Relaxed structures from a DFT study of hexafluorobutadiene adsorbed on bare α-quartz SiO2(0001), closed by siloxane bridges

They can include metastable forms and reference structures, such as a clean host or a free molecule. Learned potentials proposed many of the starting structures, and made any amorphous part.

A slab (C4F6H14O77Si35), relaxed in r2SCAN+rVV10 with the first 56 atoms held:
136
Lattice="12.8783 0 0 -6.4392 11.153 0 0 0 29" pbc="T T F"
O 4.898 0.035 5
H 0.004 0.703 5.009
O 0.299 1.628 5
H 8.283 2.296 5.009
O 8.578 3.221 5
H 3.683 3.89 5.009
O 3.978 4.815 5
H -0.916 5.483 5.009
O -0.621 6.408 5
H 7.363 7.076 5.009
O 7.658 8.001 5
H 2.764 8.669 5.009
O 3.058 9.595 5
H -1.836 10.263 5.009
H 6.634 0.006 5.192
H 2.035 1.599 5.192
H 10.314 3.192 5.192
H 5.714 4.786 5.192
H 1.115 6.379 5.192
H -3.485 7.972 5.192
H 4.794 9.565 5.192
O 7.541 0.274 5.441
O 2.942 1.867 5.441
O -1.658 3.46 5.441
O 6.621 5.053 5.441
O 2.022 6.647 5.441
O -2.578 8.24 5.441
O 5.701 9.833 5.441
Si 4.106 0.968 6.098
Si -0.493 2.562 6.098
Si 7.786 4.155 6.098
Si 3.187 5.748 6.098
Si -1.413 7.341 6.098
Si 6.866 8.935 6.098
Si 2.267 10.528 6.098
O 9.677 0.513 6.697
O 5.077 2.107 6.697
O 0.478 3.7 6.697
O 8.757 5.293 6.697
O 4.157 6.887 6.697
O -0.442 8.48 6.697
O -5.042 10.073 6.697
O -0.869 1.538 7.291
O 7.41 3.131 7.291
O 2.81 4.724 7.291
O -1.789 6.317 7.291
O 6.49 7.911 7.291
O 1.891 9.504 7.291
O -2.709 11.097 7.291
Si 10.744 0.739 7.89
Si 6.144 2.333 7.89
Si 1.545 3.926 7.89
Si -3.054 5.519 7.89
Si 5.224 7.113 7.89
Si 0.625 8.706 7.89
Si -3.974 10.299 7.89
O 1.94 2.469 8.447
O 6.545 0.881 8.457
O 10.223 4.066 8.456
O 5.626 5.66 8.455
O 1.023 7.254 8.46
O -3.572 8.847 8.456
O 4.703 10.439 8.457
O 10.156 1.575 9.135
O 5.554 3.169 9.134
O 0.959 4.76 9.137
O -3.644 6.354 9.134
O 4.634 7.947 9.135
O 0.035 9.542 9.133
O -4.568 11.13 9.133
Si 1.855 1.479 9.709
Si 10.141 3.075 9.719
Si 5.543 4.67 9.717
Si 0.942 6.261 9.722
Si -3.656 7.855 9.717
Si 4.62 9.448 9.72
Si 0.023 11.042 9.719
O 7.704 0.243 10.691
O 0.541 1.582 10.655
O 3.105 1.839 10.67
O 8.828 3.178 10.668
O -1.495 3.436 10.689
O 4.229 4.779 10.666
O 6.786 5.024 10.688
O -0.37 6.364 10.672
O 2.184 6.617 10.694
O 7.908 7.961 10.665
O -2.414 8.209 10.689
O 3.309 9.551 10.67
O 5.864 9.805 10.69
O -1.29 11.148 10.667
Si 7.829 0.319 12.307
Si 0.499 1.433 12.28
Si 3.23 1.917 12.282
Si 8.785 3.026 12.294
Si -1.371 3.507 12.305
Si 4.189 4.625 12.29
Si 6.913 5.1 12.304
Si -0.414 6.213 12.298
Si 2.311 6.692 12.309
Si 7.864 7.808 12.29
Si -2.288 8.287 12.304
Si 3.266 9.401 12.296
Si 5.99 9.879 12.305
Si -1.333 10.996 12.292
O 8.861 1.476 12.709
O 4.261 3.07 12.697
O -0.339 4.661 12.714
O 7.945 6.257 12.705
O 3.342 7.849 12.712
O -1.259 9.445 12.708
O -5.852 11.036 12.702
O 3.753 0.5 12.841
O -0.846 2.086 12.846
O 6.374 0.602 12.934
O 1.772 2.203 12.901
O 7.438 3.683 12.854
O 10.054 3.786 12.935
O 2.841 5.275 12.858
O 5.459 5.381 12.933
O -1.761 6.871 12.857
O 0.857 6.97 12.94
O 6.517 8.461 12.851
O -3.744 8.571 12.93
O 1.918 10.056 12.856
O 4.537 10.16 12.935
F 1.736 3.669 15.518
F -5.074 9.702 15.457
F -2.917 10.013 15.471
C -4.099 10.578 15.518
C 2.121 0.739 15.626
F 0.841 1.149 15.63
C 3.117 1.775 15.709
C 2.904 3.095 15.656
F 3.881 3.97 15.732
F 4.388 1.361 15.836

A slab (C4F6H14O77Si35), relaxed in r2SCAN+rVV10 with the first 56 atoms held:
136
Lattice="12.8783 0 0 -6.4392 11.153 0 0 0 29" pbc="T T F"
O 4.898 0.035 5
H 0.004 0.703 5.009
O 0.299 1.628 5
H 8.283 2.296 5.009
O 8.578 3.221 5
H 3.683 3.89 5.009
O 3.978 4.815 5
H -0.916 5.483 5.009
O -0.621 6.408 5
H 7.363 7.076 5.009
O 7.658 8.001 5
H 2.764 8.669 5.009
O 3.058 9.595 5
H -1.836 10.263 5.009
H 6.634 0.006 5.192
H 2.035 1.599 5.192
H 10.314 3.192 5.192
H 5.714 4.786 5.192
H 1.115 6.379 5.192
H -3.485 7.972 5.192
H 4.794 9.565 5.192
O 7.541 0.274 5.441
O 2.942 1.867 5.441
O -1.658 3.46 5.441
O 6.621 5.053 5.441
O 2.022 6.647 5.441
O -2.578 8.24 5.441
O 5.701 9.833 5.441
Si 4.106 0.968 6.098
Si -0.493 2.562 6.098
Si 7.786 4.155 6.098
Si 3.187 5.748 6.098
Si -1.413 7.341 6.098
Si 6.866 8.935 6.098
Si 2.267 10.528 6.098
O 9.677 0.513 6.697
O 5.077 2.107 6.697
O 0.478 3.7 6.697
O 8.757 5.293 6.697
O 4.157 6.887 6.697
O -0.442 8.48 6.697
O -5.042 10.073 6.697
O -0.869 1.538 7.291
O 7.41 3.131 7.291
O 2.81 4.724 7.291
O -1.789 6.317 7.291
O 6.49 7.911 7.291
O 1.891 9.504 7.291
O -2.709 11.097 7.291
Si 10.744 0.739 7.89
Si 6.144 2.333 7.89
Si 1.545 3.926 7.89
Si -3.054 5.519 7.89
Si 5.224 7.113 7.89
Si 0.625 8.706 7.89
Si -3.974 10.299 7.89
O 6.544 0.881 8.459
O 1.946 2.473 8.455
O 10.22 4.066 8.459
O 5.624 5.662 8.46
O 1.022 7.251 8.452
O -3.578 8.846 8.457
O 4.707 10.438 8.451
O 10.156 1.573 9.136
O 5.553 3.169 9.133
O 0.953 4.759 9.134
O -3.644 6.354 9.134
O 4.632 7.947 9.133
O 0.041 9.541 9.137
O -4.563 11.134 9.134
Si 1.863 1.482 9.718
Si 10.14 3.073 9.721
Si 5.541 4.668 9.721
Si 0.94 6.26 9.714
Si -3.66 7.854 9.719
Si 4.623 9.448 9.713
Si 0.025 11.042 9.722
O 7.703 0.248 10.696
O 0.549 1.589 10.665
O 3.105 1.839 10.689
O 8.829 3.173 10.673
O -1.495 3.433 10.69
O 4.229 4.774 10.671
O 6.785 5.02 10.693
O -0.372 6.366 10.664
O 2.187 6.617 10.68
O 7.907 7.956 10.67
O -2.417 8.213 10.689
O 3.308 9.557 10.659
O 5.867 9.8 10.683
O -1.29 11.146 10.669
Si 7.829 0.317 12.312
Si 0.506 1.435 12.291
Si 3.229 1.914 12.305
Si 8.787 3.023 12.299
Si -1.367 3.507 12.306
Si 4.185 4.622 12.296
Si 6.91 5.096 12.308
Si -0.414 6.214 12.289
Si 2.312 6.694 12.293
Si 7.862 7.806 12.296
Si -2.293 8.282 12.304
Si 3.269 9.404 12.283
Si 5.992 9.881 12.298
Si -1.336 10.994 12.294
O 8.86 1.472 12.718
O 4.26 3.07 12.711
O -0.333 4.664 12.707
O 7.939 6.255 12.712
O 3.348 7.85 12.697
O -1.261 9.44 12.707
O -5.853 11.036 12.702
O -1.762 6.865 12.849
O 1.917 10.046 12.849
O 3.755 0.495 12.852
O 6.375 0.59 12.943
O -0.84 2.089 12.853
O 1.775 2.194 12.933
O 7.439 3.68 12.858
O 10.057 3.785 12.937
O 2.837 5.281 12.852
O 5.456 5.378 12.938
O 0.858 6.983 12.92
O 6.515 8.464 12.853
O -3.745 8.564 12.936
O 4.537 10.168 12.92
F -1.479 8.37 15.498
F 3.6 8.984 15.539
C -0.657 9.386 15.604
F -1.289 10.537 15.572
C 2.775 7.979 15.713
C 0.672 9.295 15.72
F 3.403 6.83 15.799
C 1.444 8.083 15.787
F 1.363 10.445 15.787
F 0.745 6.947 15.939

A slab (C4F6H14O77Si35), relaxed in r2SCAN+rVV10 with the first 56 atoms held:
136
Lattice="12.8783 0 0 -6.4392 11.153 0 0 0 29" pbc="T T F"
O 4.898 0.035 5
H 0.004 0.703 5.009
O 0.299 1.628 5
H 8.283 2.296 5.009
O 8.578 3.221 5
H 3.683 3.89 5.009
O 3.978 4.815 5
H -0.916 5.483 5.009
O -0.621 6.408 5
H 7.363 7.076 5.009
O 7.658 8.001 5
H 2.764 8.669 5.009
O 3.058 9.595 5
H -1.836 10.263 5.009
H 6.634 0.006 5.192
H 2.035 1.599 5.192
H 10.314 3.192 5.192
H 5.714 4.786 5.192
H 1.115 6.379 5.192
H -3.485 7.972 5.192
H 4.794 9.565 5.192
O 7.541 0.274 5.441
O 2.942 1.867 5.441
O -1.658 3.46 5.441
O 6.621 5.053 5.441
O 2.022 6.647 5.441
O -2.578 8.24 5.441
O 5.701 9.833 5.441
Si 4.106 0.968 6.098
Si -0.493 2.562 6.098
Si 7.786 4.155 6.098
Si 3.187 5.748 6.098
Si -1.413 7.341 6.098
Si 6.866 8.935 6.098
Si 2.267 10.528 6.098
O 9.677 0.513 6.697
O 5.077 2.107 6.697
O 0.478 3.7 6.697
O 8.757 5.293 6.697
O 4.157 6.887 6.697
O -0.442 8.48 6.697
O -5.042 10.073 6.697
O -0.869 1.538 7.291
O 7.41 3.131 7.291
O 2.81 4.724 7.291
O -1.789 6.317 7.291
O 6.49 7.911 7.291
O 1.891 9.504 7.291
O -2.709 11.097 7.291
Si 10.744 0.739 7.89
Si 6.144 2.333 7.89
Si 1.545 3.926 7.89
Si -3.054 5.519 7.89
Si 5.224 7.113 7.89
Si 0.625 8.706 7.89
Si -3.974 10.299 7.89
O 6.541 0.88 8.458
O 1.945 2.474 8.458
O 10.225 4.067 8.458
O 5.625 5.66 8.454
O 1.023 7.252 8.453
O -3.575 8.848 8.46
O 4.706 10.44 8.458
O 10.152 1.574 9.132
O 5.556 3.168 9.134
O 0.956 4.761 9.135
O -3.645 6.355 9.133
O 4.635 7.948 9.135
O 0.034 9.54 9.134
O -4.567 11.135 9.133
Si 1.86 1.481 9.718
Si 10.138 3.074 9.719
Si 5.542 4.669 9.716
Si 0.941 6.263 9.716
Si -3.658 7.854 9.721
Si 4.622 9.448 9.72
Si 0.02 11.04 9.72
O 7.702 0.241 10.69
O 0.548 1.587 10.668
O 3.1 1.834 10.692
O 8.82 3.178 10.661
O -1.5 3.425 10.694
O 4.227 4.773 10.662
O 6.781 5.03 10.69
O -0.369 6.37 10.669
O 2.185 6.626 10.684
O 7.909 7.957 10.672
O -2.415 8.209 10.692
O 3.311 9.553 10.671
O 5.866 9.803 10.692
O -1.293 11.144 10.67
Si 7.83 0.318 12.305
Si 0.503 1.433 12.292
Si 3.228 1.909 12.307
Si 8.779 3.028 12.287
Si -1.375 3.505 12.312
Si 4.184 4.617 12.285
Si 6.906 5.099 12.306
Si -0.413 6.211 12.294
Si 2.311 6.696 12.297
Si 7.866 7.805 12.297
Si -2.288 8.282 12.308
Si 3.268 9.401 12.296
Si 5.992 9.878 12.307
Si -1.334 10.991 12.296
O 8.86 1.477 12.705
O 4.26 3.067 12.704
O -0.332 4.658 12.699
O 7.937 6.254 12.714
O 3.344 7.848 12.709
O -1.258 9.44 12.711
O -5.856 11.036 12.71
O 7.43 3.679 12.849
O 2.833 5.272 12.838
O 3.758 0.495 12.858
O 6.376 0.597 12.936
O -0.843 2.086 12.856
O 1.774 2.19 12.94
O 10.045 3.792 12.925
O 5.45 5.378 12.933
O -1.759 6.865 12.856
O 0.86 6.966 12.938
O 6.52 8.463 12.859
O -3.742 8.561 12.938
O 1.921 10.056 12.856
O 4.538 10.158 12.938
F -1.227 3.648 15.307
F 2.855 3.874 15.371
C 2.072 4.894 15.631
F 2.732 6.024 15.686
C -0.011 3.584 15.891
C 0.761 4.795 15.853
F 0.072 5.935 16.061
F -0.36 1.326 16.344
C 0.35 2.422 16.436
F 1.463 2.238 17.104

A slab (C4F6H14O77Si35), relaxed in r2SCAN+rVV10 with the first 56 atoms held:
136
Lattice="12.8783 0 0 -6.4392 11.153 0 0 0 29" pbc="T T F"
O 4.898 0.035 5
H 0.004 0.703 5.009
O 0.299 1.628 5
H 8.283 2.296 5.009
O 8.578 3.221 5
H 3.683 3.89 5.009
O 3.978 4.815 5
H -0.916 5.483 5.009
O -0.621 6.408 5
H 7.363 7.076 5.009
O 7.658 8.001 5
H 2.764 8.669 5.009
O 3.058 9.595 5
H -1.836 10.263 5.009
H 6.634 0.006 5.192
H 2.035 1.599 5.192
H 10.314 3.192 5.192
H 5.714 4.786 5.192
H 1.115 6.379 5.192
H -3.485 7.972 5.192
H 4.794 9.565 5.192
O 7.541 0.274 5.441
O 2.942 1.867 5.441
O -1.658 3.46 5.441
O 6.621 5.053 5.441
O 2.022 6.647 5.441
O -2.578 8.24 5.441
O 5.701 9.833 5.441
Si 4.106 0.968 6.098
Si -0.493 2.562 6.098
Si 7.786 4.155 6.098
Si 3.187 5.748 6.098
Si -1.413 7.341 6.098
Si 6.866 8.935 6.098
Si 2.267 10.528 6.098
O 9.677 0.513 6.697
O 5.077 2.107 6.697
O 0.478 3.7 6.697
O 8.757 5.293 6.697
O 4.157 6.887 6.697
O -0.442 8.48 6.697
O -5.042 10.073 6.697
O -0.869 1.538 7.291
O 7.41 3.131 7.291
O 2.81 4.724 7.291
O -1.789 6.317 7.291
O 6.49 7.911 7.291
O 1.891 9.504 7.291
O -2.709 11.097 7.291
Si 10.744 0.739 7.89
Si 6.144 2.333 7.89
Si 1.545 3.926 7.89
Si -3.054 5.519 7.89
Si 5.224 7.113 7.89
Si 0.625 8.706 7.89
Si -3.974 10.299 7.89
O 6.541 0.88 8.458
O 1.95 2.474 8.453
O 10.22 4.065 8.456
O 5.624 5.662 8.46
O 1.02 7.252 8.458
O -3.575 8.847 8.459
O 4.712 10.44 8.451
O 10.157 1.573 9.136
O 5.555 3.169 9.134
O 0.949 4.757 9.132
O -3.643 6.354 9.134
O 4.63 7.949 9.132
O 0.036 9.542 9.134
O -4.563 11.134 9.134
Si 1.864 1.482 9.714
Si 10.141 3.075 9.719
Si 5.543 4.668 9.721
Si 0.937 6.257 9.717
Si -3.656 7.854 9.72
Si 4.623 9.45 9.713
Si 0.02 11.042 9.72
O 7.7 0.249 10.691
O 0.547 1.588 10.658
O 3.105 1.838 10.688
O 8.83 3.176 10.671
O -1.495 3.439 10.688
O 4.231 4.772 10.673
O 6.785 5.023 10.693
O -0.374 6.36 10.669
O 2.185 6.603 10.683
O 7.91 7.957 10.671
O -2.413 8.21 10.691
O 3.309 9.572 10.656
O 5.867 9.797 10.685
O -1.293 11.145 10.67
Si 7.829 0.318 12.307
Si 0.502 1.432 12.282
Si 3.228 1.913 12.303
Si 8.787 3.024 12.296
Si -1.368 3.507 12.304
Si 4.188 4.621 12.297
Si 6.913 5.097 12.308
Si -0.412 6.212 12.295
Si 2.316 6.697 12.297
Si 7.867 7.806 12.296
Si -2.287 8.283 12.307
Si 3.269 9.406 12.281
Si 5.992 9.877 12.3
Si -1.336 10.992 12.296
O 8.86 1.473 12.713
O 4.256 3.07 12.714
O -0.331 4.659 12.712
O 7.942 6.255 12.712
O 3.359 7.851 12.67
O -1.259 9.442 12.712
O -5.853 11.035 12.699
O -0.847 2.083 12.841
O 1.92 10.052 12.849
O 3.756 0.497 12.856
O 6.375 0.596 12.938
O 1.77 2.196 12.924
O 7.441 3.68 12.857
O 10.057 3.785 12.936
O 2.845 5.284 12.862
O 5.46 5.374 12.942
O -1.759 6.866 12.856
O 0.861 6.975 12.923
O 6.52 8.463 12.856
O -3.741 8.563 12.937
O 4.538 10.163 12.927
F 0.332 3.203 15.368
F 2.401 7.348 15.385
F 2.495 3.376 15.531
C 1.347 4.009 15.548
F -0.007 5.864 15.708
C 1.227 5.318 15.771
C 2.313 6.201 16.094
C 3.248 5.975 17.017
F 4.278 6.756 17.218
F 3.26 4.93 17.809
